Relaxed structures: I41md NbAs(001) on I4/mcm Mo5Si3(100)

4 cells of NbAs(001) on 1 of Mo5Si3(100), with [1-10] along [001]; the film is strained by +0.2% and −1.4% in the plane and +0.8% along its normal. The learned potential PET-MAD placed the film on the substrate, for up to three pairs of terminations. DFT then relaxed up to 6 Å on each side of the interface, with the rest of the substrate held and the rest of the film rigid, and the same atoms of each slab alone.

The interface (16 As, 30 Mo, 16 Nb and 18 Si atoms), relaxed in r2SCAN+rVV10:
80
Lattice="4.892 0 0 0 9.6335 0 0 0 38.4" pbc="T T F"
Si 2.435 1.567 6.771
Si 0.001 8.067 6.767
Mo 2.451 4.005 7.474
Mo 0.002 5.633 7.473
Mo 4.887 0.711 7.87
Mo 2.446 8.925 7.873
Si 0.007 3.202 8.246
Si 2.447 6.435 8.249
Mo 2.449 2.172 9.241
Mo 0.001 7.466 9.239
Mo 1.223 4.818 9.949
Mo 3.67 4.818 9.949
Si 1.222 0.003 9.975
Si 3.668 0.001 9.976
Mo 0.001 2.188 10.681
Mo 2.447 7.449 10.682
Si 2.446 3.203 11.579
Si 0 6.433 11.579
Mo 2.446 0.74 12.103
Mo 0 8.894 12.103
Mo 0 4.077 12.606
Mo 2.446 5.556 12.606
Si 0 1.611 13.152
Si 2.446 8.022 13.152
Mo 2.446 2.66 14.023
Mo 0 6.974 14.023
Mo 1.223 0 14.763
Mo 3.669 0 14.763
Si 1.223 4.817 14.763
Si 3.669 4.817 14.763
Mo 0 2.654 15.506
Mo 2.446 6.979 15.507
Si 2.447 1.601 16.365
Si 0 8.032 16.364
Mo 2.445 4.073 16.918
Mo 0.001 5.559 16.918
Mo 0.002 0.769 17.416
Mo 2.445 8.862 17.415
Si 0.004 3.247 17.974
Si 2.443 6.384 17.975
Mo 2.452 2.2 18.787
Mo 4.888 7.43 18.786
Mo 3.67 4.815 19.637
Si 1.224 9.631 19.574
Si 3.67 9.631 19.576
Mo 1.224 4.814 19.663
Mo 4.886 2.079 20.212
Mo 2.454 7.55 20.213
Nb 2.451 1.119 21.755
Nb 4.89 8.505 21.754
Nb 4.857 3.757 22.104
Nb 2.484 5.867 22.103
As 4.881 1.225 22.834
As 2.46 8.399 22.835
As 2.403 3.472 22.932
As 0.045 6.152 22.932
Nb 1.224 9.628 24.82
Nb 3.692 2.391 24.871
Nb 1.224 4.811 24.909
Nb 3.648 7.231 24.871
As 1.236 2.378 25.849
As 3.67 4.811 25.848
As 1.212 7.245 25.849
As 3.67 9.628 25.834
Nb 0.001 1.199 27.814
Nb 2.447 3.607 27.814
Nb 0.001 6.016 27.814
Nb 2.447 8.424 27.814
As 2.447 1.197 28.799
As 0.001 3.605 28.799
As 2.447 6.014 28.799
As 0.001 8.422 28.799
Nb 1.224 2.4 30.799
Nb 3.67 4.809 30.799
Nb 1.224 7.217 30.799
Nb 3.67 9.625 30.799
As 3.668 2.399 31.738
As 1.222 4.808 31.738
As 3.668 7.216 31.738
As 1.222 9.624 31.738

The strained slab of I41md NbAs(001) alone (16 As and 16 Nb atoms), relaxed in r2SCAN+rVV10:
32
Lattice="4.892 0 0 0 9.6335 0 0 0 23.04" pbc="T T F"
Nb 2.507 1.157 6.613
Nb 4.831 3.633 6.614
Nb 2.507 5.974 6.614
Nb 4.832 8.449 6.613
As 0.047 1.219 7.434
As 2.4 3.57 7.434
As 0.047 6.036 7.435
As 2.401 8.387 7.435
Nb 3.67 2.395 9.414
Nb 1.224 4.803 9.418
Nb 3.67 7.212 9.415
Nb 1.224 9.62 9.418
As 1.224 2.395 10.401
As 3.67 4.803 10.396
As 1.224 7.212 10.402
As 3.67 9.62 10.396
Nb 0.001 1.191 12.358
Nb 2.446 3.599 12.358
Nb 0.001 6.008 12.358
Nb 2.446 8.416 12.358
As 2.446 1.189 13.343
As 0 3.597 13.343
As 2.446 6.006 13.343
As 0 8.414 13.343
Nb 1.223 2.392 15.343
Nb 3.669 4.801 15.343
Nb 1.223 7.209 15.343
Nb 3.669 9.617 15.343
As 3.668 2.391 16.283
As 1.222 4.8 16.283
As 3.668 7.208 16.283
As 1.222 9.617 16.283

The interface (16 As, 30 Mo, 16 Nb and 18 Si atoms), relaxed in r2SCAN+rVV10:
80
Lattice="4.892 0 0 0 9.6335 0 0 0 38.4" pbc="T T F"
Mo 2.463 2.57 6.918
Mo 0.019 7.062 6.92
Si 1.227 4.809 7.191
Si 3.674 4.82 7.192
Mo 1.225 0.005 7.546
Mo 3.669 9.629 7.543
Mo 0.005 2.651 8.077
Mo 2.446 6.98 8.077
Si 2.449 1.615 9.111
Si 4.89 8.021 9.11
Mo 2.451 4.139 9.474
Mo 0.004 5.494 9.473
Mo 0.002 0.751 10.076
Mo 2.445 8.885 10.077
Si 0.003 3.202 10.565
Si 2.447 6.433 10.564
Mo 2.447 2.168 11.496
Mo 0 7.466 11.496
Si 1.223 0 12.203
Si 3.669 0 12.203
Mo 1.223 4.817 12.203
Mo 3.669 4.817 12.203
Mo 0 2.157 12.942
Mo 2.446 7.477 12.942
Si 2.446 3.205 13.814
Si 0 6.428 13.814
Mo 2.446 0.74 14.36
Mo 0 8.894 14.36
Mo 0 4.077 14.862
Mo 2.446 5.556 14.862
Si 0.032 1.57 15.39
Si 2.438 8.032 15.412
Mo 2.429 2.632 16.241
Mo 4.872 7.016 16.295
Si 1.126 4.844 17.005
Si 3.568 4.831 17.006
Mo 1.339 0.029 17.101
Mo 3.782 9.559 17.069
Mo 4.809 2.686 17.601
Mo 2.358 6.966 17.7
Si 2.875 1.454 18.879
Si 0.42 8.106 19
Mo 2.146 3.802 19.053
Mo 4.599 5.702 19.109
Mo 0.506 0.982 19.575
Si 4.479 3.377 19.949
Mo 3.036 8.655 19.904
Si 2.059 6.148 20.029
Nb 3.234 1.893 21.616
Nb 0.808 9.108 21.743
Nb 0.943 4.429 21.8
Nb 3.45 6.724 21.981
As 0.815 1.903 22.638
As 3.278 9.165 22.696
As 3.356 4.277 22.756
As 0.979 6.769 22.847
Nb 2.061 0.71 24.661
Nb 4.562 3.101 24.696
Nb 4.522 7.943 24.735
Nb 2.147 5.513 24.757
As 4.523 0.716 25.675
As 2.109 3.094 25.682
As 4.577 5.513 25.698
As 2.091 7.952 25.701
Nb 0.885 1.903 27.657
Nb 3.331 4.311 27.657
Nb 0.885 6.72 27.657
Nb 3.331 9.128 27.657
As 3.331 1.901 28.642
As 0.885 4.309 28.642
As 3.331 6.718 28.642
As 0.885 9.126 28.642
Nb 4.554 0.696 30.642
Nb 2.108 3.104 30.642
Nb 4.554 5.513 30.642
Nb 2.108 7.921 30.642
As 2.106 0.695 31.581
As 4.552 3.103 31.581
As 2.106 5.512 31.581
As 4.552 7.92 31.581

The interface (16 As, 30 Mo, 16 Nb and 18 Si atoms), relaxed in r2SCAN+rVV10:
80
Lattice="4.892 0 0 0 9.6335 0 0 0 40.32" pbc="T T F"
Mo 2.446 4.135 7.408
Mo 0 5.502 7.408
Si 0.005 3.092 8.041
Si 2.452 6.548 8.038
Mo 2.449 2.23 9.055
Mo 0.004 7.41 9.054
Si 1.222 0.003 9.511
Si 3.667 0.002 9.515
Mo 1.224 4.82 9.76
Mo 3.67 4.819 9.76
Mo 4.891 2.15 10.431
Mo 2.447 7.492 10.429
Si 2.447 3.187 11.379
Si 0.002 6.451 11.38
Mo 2.444 0.682 11.825
Mo 0.003 8.952 11.822
Mo 0 4.063 12.387
Mo 2.448 5.572 12.387
Si 0 1.611 12.915
Si 2.446 8.022 12.915
Mo 2.446 2.66 13.787
Mo 0 6.974 13.787
Mo 1.223 0 14.527
Mo 3.669 0 14.527
Si 1.223 4.817 14.527
Si 3.669 4.817 14.527
Mo 0 2.66 15.266
Mo 2.446 6.974 15.266
Si 2.449 1.603 16.132
Si 4.889 8.031 16.132
Mo 2.446 4.044 16.66
Mo 0 5.59 16.659
Mo 0.002 0.682 17.237
Mo 2.444 8.951 17.238
Si 0.002 3.185 17.681
Si 2.444 6.449 17.68
Mo 2.45 2.107 18.599
Mo 4.887 7.527 18.599
Mo 1.223 4.817 19.263
Mo 3.669 4.817 19.26
Si 1.223 0 19.607
Si 3.669 0 19.63
Mo 0.006 2.156 19.991
Mo 2.44 7.479 19.991
Si 2.456 3.123 20.897
Si 4.881 6.51 20.896
Mo 0.009 3.936 21.709
Mo 2.435 5.698 21.709
Nb 4.856 1.348 22.93
Nb 2.472 8.29 22.93
Nb 2.427 3.636 23.441
Nb 0.013 6.001 23.44
As 2.427 1.095 23.979
As 0.009 8.542 23.978
As 4.86 3.535 24.313
As 2.471 6.102 24.312
Nb 3.665 0.002 26.048
Nb 1.153 7.255 26.149
Nb 1.285 2.382 26.15
Nb 3.665 4.819 26.228
As 1.219 0.002 27.108
As 3.7 2.369 27.132
As 3.63 7.269 27.132
As 1.219 4.819 27.152
Nb 2.442 1.206 29.102
Nb 4.888 3.615 29.102
Nb 2.442 6.023 29.102
Nb 4.888 8.431 29.102
As 4.888 1.204 30.087
As 2.442 3.613 30.087
As 4.888 6.021 30.087
As 2.442 8.43 30.087
Nb 1.218 -0.001 32.087
Nb 3.664 2.408 32.087
Nb 1.218 4.816 32.087
Nb 3.664 7.224 32.087
As 1.217 2.407 33.026
As 3.663 4.815 33.026
As 1.217 7.224 33.026
As 3.663 9.632 33.026
